Computed properties of LaBaO2Br (I4mm)

LaBaO2Br was built from LaPbO2Br (I4mm; itself a constructed crystal) by replacing Pb by Ba.

Method
r2SCAN: meta-GGA DFT (VASP), gave the structure
HSE06: hybrid DFT (VASP), at the r2SCAN geometry
PBEsol: plane-wave DFT (VASP), relaxed for itself
SevenNet-l3i5+D3(BJ): machine-learned potential, relaxed for itself

Computing times, on virtual CPUs of a shared AMD EPYC server
Method | k-points | One run
r2SCAN (VASP) | 7×7×7 | not given
PBEsol (VASP) | 7×7×7 | not given
revTPSS (VASP) | 7×7×7 | not given
TASK (GPAW) | 7×7×7 | 23 min on 2 CPUs
RS-DDH (VASP) | 4×4×4 | not given
HSE06 (VASP) | 4×4×4 | not given
SevenNet-l3i5+D3(BJ) | n/a | under 1 s on 1 CPU
One run is the wall time to compute the 5-atom cell from scratch, at fixed geometry with those k-points, plus any analysis of its bands, orbitals and charges, which differs between methods. One run of RS-DDH (VASP) leaves out the run for its permittivity.

A machine-learned potential finds that this structure, once disturbed, distorts and gains at least 35 meV per atom. The formation energy's elemental references include the Br2 molecule.

Properties
Property | r2SCAN | HSE06 | PBEsol | SevenNet-l3i5+D3(BJ)
Band gap (eV) | 3.78 | 4.50 | 3.30 | n/a
Formation energy (eV/atom) | −3.235 | n/a | −3.006 | −3.006
Volume per atom (Å³) | 24.14 | n/a | 23.23 | 24.17
Harmonic-mean electron mass (m_e) | 0.540 | n/a | 0.480 | n/a
Harmonic-mean hole mass (m_e) | 3.27 | n/a | n/a | n/a
Highest TO phonon at Γ (cm⁻¹) | n/a | n/a | 428 | 416

In r2SCAN the gap is indirect; the valence edge is mainly O p. TASK in the program GPAW disagrees on the harmonic-mean electron mass, giving 2.475 m_e.

Stability
At 0 K, r2SCAN finds almost no stiffness against one strain.

Structure
data_LaBaO2Br
_symmetry_space_group_name_H-M 'I4mm'
_symmetry_Int_Tables_number 107
_cell_length_a 4.203
_cell_length_b 4.203
_cell_length_c 13.667
_cell_angle_alpha 90
_cell_angle_beta 90
_cell_angle_gamma 90
loop_
_atom_site_label
_atom_site_fract_x
_atom_site_fract_y
_atom_site_fract_z
O1 0 0.5 0.0952
Br1 0 0 0.3294
La1 0 0 0.6669
Ba1 0 0 0.9896

La has 4 Br at 3.71 and 4 O at 2.32 Å.